Relaxed structures: I-42d CuBS2(101) on R-3c InBO3(10-11)

2 cells of CuBS2(101) on 2 of InBO3(10-11), with [010] along [1-210]; the film is strained by +3.6% and −2.7% in the plane and +0.3% along its normal. The learned potential PET-MAD placed the film on the substrate, for up to three pairs of terminations. DFT then relaxed up to 6 Å on each side of the interface, with the rest of the substrate held and the rest of the film rigid, and the same atoms of each slab alone.

The interface (38 B, 20 Cu, 18 In, 54 O and 40 S atoms), relaxed in r2SCAN+rVV10:
170
Lattice="4.8395 0 0 0 10.667 0 0 0 53.76" pbc="T T F"
O 3.029 3.957 6.835
O 0.919 1.245 7.311
In 4.796 3.053 7.301
O 3.632 0.132 7.587
O 1.051 4.757 7.849
B 2.445 4.604 7.883
B 0.056 0.301 7.962
O 1.674 7.464 8.838
In 2.385 0.912 9.023
O 3.134 5.032 9.013
O 3.963 2.39 9.103
In 0.022 6.297 9.095
O 0.652 10.384 9.08
B 2.347 7.858 9.933
O 3.741 7.917 9.913
O 1.318 2.636 9.991
B 4.793 2.643 10.151
O 3.13 0.142 10.895
O 0.696 5.425 10.914
In 2.427 4.175 11.032
In 4.831 9.472 10.965
O 1.717 8.205 11.135
O 4.181 2.99 11.317
O 1.047 0.439 12.011
B 2.423 0.433 12.047
O 3.47 5.796 12.011
B 0.005 5.762 12.058
O 1.731 3.335 12.919
O 4.151 8.669 12.919
In 0 2.04 13.059
In 2.42 7.373 13.059
O 3.109 0.745 13.2
O 0.689 6.078 13.2
B 2.42 3.648 14.07
O 3.798 3.648 14.07
B 0 8.981 14.07
O 1.378 8.981 14.07
O 0.689 1.217 14.941
O 3.109 6.551 14.941
In 0 5.256 15.082
In 2.42 10.589 15.082
O 1.731 3.96 15.222
O 4.151 9.294 15.222
B 0 1.53 16.093
O 3.462 1.53 16.093
O 1.042 6.864 16.093
B 2.42 6.864 16.093
O 4.151 4.433 16.964
O 1.731 9.767 16.964
In 2.42 3.138 17.104
In 0 8.471 17.104
O 0.689 1.843 17.244
O 3.109 7.176 17.244
B 0 4.746 18.115
O 1.378 4.746 18.115
B 2.42 10.079 18.115
O 3.798 10.079 18.115
O 3.109 2.315 18.986
O 0.689 7.649 18.986
In 0 1.02 19.126
In 2.42 6.354 19.126
O 4.151 5.058 19.267
O 1.731 10.392 19.267
O 1.044 2.648 20.146
B 2.425 2.662 20.122
O 3.465 7.948 20.138
B 0 7.957 20.132
O 4.123 0.188 21.006
O 1.788 5.543 21.059
In 0.023 4.271 21.155
In 2.416 9.556 21.159
O 3.106 3.011 21.261
O 0.705 8.259 21.268
O 1.341 0.499 22.133
B 4.787 0.565 22.169
B 2.478 5.848 22.211
O 3.859 5.875 22.225
O 3.17 8.729 23.012
In 2.374 2.036 23.052
O 0.711 3.466 23.094
In 0.057 7.516 23.176
O 4.173 1.061 23.256
O 1.789 6.131 23.373
O 3.342 3.688 24.028
B 4.669 3.402 24.134
B 2.376 8.858 24.131
O 1.066 9.039 24.07
In 2.046 4.955 25.178
O 0.43 3.224 25.391
O 3.036 8.65 25.362
S 0.534 6.694 26.041
S 3.255 1.449 26.181
B 4.527 2.815 26.571
B 2.513 8.764 26.588
S 1.163 10.038 26.965
S 3.446 4.525 27.202
B 2.082 0.936 27.613
B 4.371 6.191 27.557
S 0.826 2.369 28.029
S 3.247 7.752 27.988
Cu 4.546 9.51 28.624
Cu 1.951 4.139 28.785
S 0.569 5.826 29.22
S 3.055 0.467 29.256
Cu 1.986 7.478 29.817
Cu 4.414 2.13 29.861
S 3.251 3.894 30.585
S 0.832 9.238 30.565
B 2.06 0.068 30.877
B 4.459 5.405 30.887
S 1.087 1.699 31.439
S 3.507 7.032 31.439
B 2.044 3.336 31.99
B 4.464 8.67 31.99
S 0.833 4.84 32.303
S 3.253 10.173 32.303
Cu 4.434 1.269 33.073
Cu 2.014 6.602 33.073
S 3.023 2.944 33.624
S 0.604 8.278 33.624
Cu 4.438 4.621 34.173
Cu 2.018 9.955 34.173
S 0.832 1.046 34.941
S 3.252 6.38 34.941
B 2.044 2.548 35.26
B 4.463 7.882 35.26
S 1.087 4.19 35.807
S 3.507 9.523 35.807
B 4.464 0.494 36.357
B 2.044 5.827 36.357
S 3.253 1.997 36.67
S 0.833 7.331 36.67
Cu 4.434 3.76 37.44
Cu 2.014 9.093 37.44
S 0.604 0.102 37.992
S 3.023 5.435 37.992
Cu 2.018 1.779 38.54
Cu 4.438 7.112 38.54
S 0.832 3.537 39.309
S 3.252 8.871 39.309
B 2.044 5.039 39.628
B 4.463 10.373 39.628
S 3.507 1.347 40.174
S 1.087 6.681 40.174
B 4.464 2.985 40.724
B 2.044 8.318 40.724
S 3.253 4.488 41.038
S 0.833 9.822 41.038
Cu 2.014 0.917 41.807
Cu 4.434 6.25 41.807
S 0.595 2.58 42.357
S 3.014 7.914 42.357
Cu 2.019 4.237 42.895
Cu 4.439 9.57 42.895
S 3.264 0.662 43.672
S 0.844 5.995 43.672
B 4.452 2.174 43.988
B 2.032 7.508 43.988
S 3.495 3.808 44.529
S 1.075 9.141 44.529
B 2.082 0.091 45.117
B 4.502 5.424 45.117
S 0.887 1.656 45.383
S 3.307 6.99 45.383
Cu 1.79 3.632 45.933
Cu 4.21 8.966 45.933
Cu 4.386 0.778 46.755
Cu 1.966 6.112 46.755
S 0.236 4.945 46.884
S 2.655 10.278 46.884

The strained slab of I-42d CuBS2(101) alone (20 B, 20 Cu and 40 S atoms), relaxed in r2SCAN+rVV10:
80
Lattice="4.8395 0 0 0 10.667 0 0 0 33.6" pbc="T T F"
S 3.312 1.514 6.511
S 0.892 6.848 6.51
S 3.575 4.611 7.136
S 1.153 9.944 7.135
B 4.241 2.867 7.354
B 1.82 8.201 7.354
B 2.126 0.816 7.822
B 4.546 6.151 7.822
S 0.948 2.436 8.218
S 3.367 7.77 8.218
Cu 2.159 4.187 8.861
Cu 4.578 9.52 8.861
S 3.088 0.458 9.474
S 0.668 5.792 9.474
Cu 4.494 2.151 10.008
Cu 2.074 7.484 10.008
S 3.316 3.91 10.781
S 0.896 9.244 10.781
B 2.117 0.065 11.102
B 4.537 5.398 11.102
S 1.151 1.706 11.65
S 3.571 7.039 11.65
B 2.108 3.343 12.201
B 4.528 8.677 12.201
S 0.897 4.847 12.514
S 3.317 10.18 12.514
Cu 4.498 1.276 13.284
Cu 2.078 6.609 13.284
S 3.087 2.951 13.835
S 0.667 8.285 13.835
Cu 4.502 4.628 14.384
Cu 2.082 9.962 14.384
S 0.896 1.053 15.152
S 3.316 6.387 15.152
B 2.107 2.555 15.471
B 4.527 7.889 15.471
S 1.151 4.197 16.018
S 3.571 9.53 16.018
B 4.528 0.501 16.568
B 2.108 5.834 16.568
S 3.317 2.004 16.881
S 0.897 7.338 16.881
Cu 4.498 3.767 17.651
Cu 2.078 9.1 17.651
S 0.667 0.109 18.203
S 3.087 5.442 18.203
Cu 2.082 1.786 18.751
Cu 4.502 7.119 18.751
S 0.896 3.544 19.52
S 3.316 8.878 19.52
B 2.107 5.046 19.839
B 4.527 10.38 19.839
S 3.571 1.354 20.385
S 1.151 6.688 20.385
B 4.528 2.991 20.936
B 2.108 8.325 20.936
S 3.317 4.495 21.249
S 0.897 9.829 21.249
Cu 2.078 0.924 22.018
Cu 4.498 6.258 22.018
S 0.658 2.587 22.568
S 3.078 7.921 22.568
Cu 2.083 4.244 23.106
Cu 4.503 9.577 23.106
S 3.328 0.668 23.883
S 0.908 6.002 23.883
B 4.516 2.181 24.199
B 2.096 7.515 24.199
S 3.558 3.815 24.741
S 1.139 9.148 24.741
B 2.146 0.098 25.328
B 4.566 5.431 25.328
S 0.951 1.663 25.594
S 3.37 6.997 25.594
Cu 1.853 3.639 26.144
Cu 4.273 8.973 26.144
Cu 4.45 0.785 26.965
Cu 2.03 6.119 26.965
S 0.299 4.952 27.096
S 2.719 10.285 27.096

The interface (38 B, 20 Cu, 18 In, 54 O and 40 S atoms), relaxed in r2SCAN+rVV10:
170
Lattice="4.8395 0 0 0 10.667 0 0 0 53.76" pbc="T T F"
O 3.029 3.957 6.84
O 0.919 1.245 7.315
In 4.796 3.053 7.306
O 3.632 0.132 7.591
B 2.445 4.604 7.887
O 1.051 4.757 7.854
B 0.056 0.301 7.966
O 1.674 7.464 8.842
In 2.385 0.912 9.027
O 3.134 5.032 9.018
O 3.963 2.39 9.107
In 0.022 6.297 9.099
O 0.652 10.384 9.084
B 2.347 7.858 9.937
O 3.741 7.917 9.917
O 1.318 2.636 9.996
B 4.793 2.643 10.155
O 3.13 0.142 10.9
O 0.696 5.425 10.918
In 2.427 4.175 11.036
In 4.831 9.472 10.97
O 1.717 8.205 11.139
O 4.181 2.99 11.321
O 1.047 0.439 12.016
O 3.47 5.796 12.016
B 2.423 0.433 12.051
B 0.005 5.762 12.062
O 1.731 3.335 12.923
O 4.151 8.669 12.923
In 0 2.04 13.064
In 2.42 7.373 13.064
O 3.109 0.745 13.204
O 0.689 6.078 13.204
B 2.42 3.648 14.075
O 3.798 3.648 14.075
B 0 8.981 14.075
O 1.378 8.981 14.075
O 0.689 1.217 14.946
O 3.109 6.551 14.946
In 0 5.256 15.086
In 2.42 10.589 15.086
O 1.731 3.96 15.226
O 4.151 9.294 15.226
B 0 1.53 16.097
O 3.462 1.53 16.097
O 1.042 6.864 16.097
B 2.42 6.864 16.097
O 4.151 4.433 16.968
O 1.731 9.767 16.968
In 2.42 3.138 17.108
In 0 8.471 17.108
O 0.689 1.843 17.249
O 3.109 7.176 17.249
B 0 4.746 18.12
O 1.378 4.746 18.12
B 2.42 10.079 18.12
O 3.798 10.079 18.12
O 3.109 2.315 18.99
O 0.689 7.649 18.99
In 0 1.02 19.131
In 2.42 6.354 19.131
O 4.151 5.058 19.271
O 1.731 10.392 19.271
O 1.038 2.633 20.145
B 2.418 2.651 20.132
B 4.833 7.976 20.121
O 3.462 7.946 20.153
O 4.125 0.192 20.988
O 1.754 5.548 21.035
In 0.009 4.235 21.171
O 0.702 8.311 21.248
In 2.429 9.588 21.183
O 3.08 2.999 21.284
O 1.298 0.446 22.221
B 4.741 0.53 22.2
B 2.421 5.841 22.204
O 3.806 5.814 22.282
O 3.074 8.649 23.032
In 2.344 2.038 23.107
O 0.623 3.375 23.092
In 0.039 7.549 23.076
O 4.064 0.932 23.272
O 1.696 6.128 23.331
B 4.731 3.743 24.203
O 3.344 3.546 24.282
B 2.452 9.004 24.265
O 1.097 8.748 24.36
O 0.427 4.435 25.232
In 2.308 5.213 25.177
O 3.162 9.524 25.264
Cu 4.801 8.714 26.06
Cu 2.594 2.26 26.186
S 0.752 1.202 26.355
S 3.562 6.772 26.549
Cu 2.401 10.362 26.916
Cu 4.774 4.993 27.23
S 3.707 3.156 27.847
S 1.265 8.556 27.828
B 0.143 1.647 28.114
B 2.505 7.077 28.165
S 3.913 0.037 28.623
S 1.558 5.385 28.637
B 2.472 3.724 29.237
B 0.04 9.109 29.228
S 1.277 2.232 29.565
S 3.687 7.598 29.583
Cu 2.485 0.485 30.294
Cu 0.06 5.831 30.274
S 3.455 4.183 30.853
S 1.024 9.525 30.857
Cu 0.024 2.524 31.403
Cu 2.444 7.858 31.403
S 3.677 0.766 32.172
S 1.258 6.099 32.172
B 2.469 4.597 32.491
B 0.049 9.931 32.491
S 1.512 2.956 33.037
S 3.932 8.289 33.037
B 2.47 1.318 33.588
B 0.05 6.652 33.588
S 3.679 5.148 33.901
S 1.259 10.482 33.901
Cu 0.02 3.386 34.67
Cu 2.44 8.719 34.67
S 3.449 1.71 35.222
S 1.029 7.044 35.222
Cu 0.024 0.033 35.77
Cu 2.444 5.367 35.77
S 1.258 3.608 36.539
S 3.677 8.942 36.539
B 2.469 2.106 36.858
B 0.049 7.44 36.858
S 1.512 0.465 37.405
S 3.932 5.799 37.405
B 0.05 4.161 37.955
B 2.47 9.494 37.955
S 3.679 2.657 38.268
S 1.259 7.991 38.268
Cu 0.02 0.895 39.038
Cu 2.44 6.229 39.038
S 1.029 4.553 39.59
S 3.449 9.886 39.59
Cu 2.444 2.876 40.138
Cu 0.024 8.209 40.138
S 1.258 1.117 40.906
S 3.677 6.451 40.906
B 0.049 4.949 41.226
B 2.469 10.282 41.226
S 3.932 3.308 41.772
S 1.512 8.641 41.772
B 0.056 1.666 42.317
B 2.476 7 42.317
S 3.681 0.177 42.631
S 1.261 5.51 42.631
Cu 2.421 3.749 43.417
Cu 0.001 9.082 43.417
S 1.024 2.05 43.948
S 3.443 7.384 43.948
Cu 2.531 0.458 44.545
Cu 0.112 5.792 44.545
S 3.739 4.039 45.22
S 1.32 9.372 45.22
B 0.072 2.405 45.603
B 2.492 7.739 45.603
B 2.19 4.458 46.086
B 4.609 9.792 46.086
S 3.936 0.862 46.301
S 1.516 6.196 46.301
S 1.27 3.083 46.916
S 3.69 8.416 46.916

The strained slab of I-42d CuBS2(101) alone (20 B, 20 Cu and 40 S atoms), relaxed in r2SCAN+rVV10:
80
Lattice="4.8395 0 0 0 10.667 0 0 0 33.6" pbc="T T F"
S 0.643 1.161 6.514
S 3.062 6.495 6.513
Cu 2.367 2.335 6.635
Cu 4.785 7.67 6.635
Cu 4.641 5.175 7.442
Cu 2.222 10.508 7.443
S 3.716 3.2 8.006
S 1.296 8.533 8.006
B 0.081 1.644 8.281
B 2.5 6.977 8.281
S 3.905 0.022 8.855
S 1.484 5.355 8.855
B 2.435 3.726 9.407
B 0.015 9.059 9.407
S 1.25 2.216 9.73
S 3.669 7.549 9.73
Cu 2.433 0.46 10.486
Cu 0.013 5.793 10.486
S 3.425 4.141 11.035
S 1.006 9.475 11.035
Cu 0.004 2.479 11.582
Cu 2.424 7.812 11.582
S 3.657 0.72 12.351
S 1.238 6.053 12.351
B 2.449 4.552 12.67
B 0.029 9.885 12.67
S 1.492 2.91 13.216
S 3.912 8.244 13.216
B 2.45 1.273 13.767
B 0.03 6.606 13.767
S 3.659 5.103 14.08
S 1.239 10.436 14.08
Cu 0 3.34 14.849
Cu 2.42 8.674 14.849
S 3.429 1.665 15.401
S 1.009 6.998 15.401
Cu 2.424 5.321 15.949
Cu 0.004 10.655 15.949
S 1.238 3.563 16.718
S 3.657 8.896 16.718
B 2.449 2.061 17.037
B 0.029 7.394 17.037
S 1.492 0.419 17.584
S 3.912 5.753 17.584
B 0.03 4.115 18.134
B 2.45 9.449 18.134
S 3.659 2.612 18.447
S 1.239 7.945 18.447
Cu 0 0.849 19.217
Cu 2.42 6.183 19.217
S 1.009 4.507 19.769
S 3.429 9.841 19.769
Cu 2.424 2.83 20.317
Cu 0.004 8.164 20.317
S 1.238 1.072 21.085
S 3.657 6.405 21.085
B 0.029 4.903 21.405
B 2.449 10.237 21.405
S 3.912 3.262 21.951
S 1.492 8.595 21.951
B 0.036 1.621 22.496
B 2.455 6.954 22.496
S 3.661 0.131 22.809
S 1.241 5.465 22.809
Cu 2.401 3.703 23.596
Cu 4.82 9.037 23.596
S 1.004 2.004 24.127
S 3.423 7.338 24.127
Cu 2.511 0.413 24.724
Cu 0.092 5.746 24.724
S 3.72 3.993 25.399
S 1.3 9.326 25.399
B 0.052 2.36 25.782
B 2.472 7.693 25.782
B 2.17 4.413 26.265
B 4.589 9.746 26.265
S 3.916 0.817 26.48
S 1.496 6.15 26.48
S 1.25 3.037 27.095
S 3.67 8.371 27.095
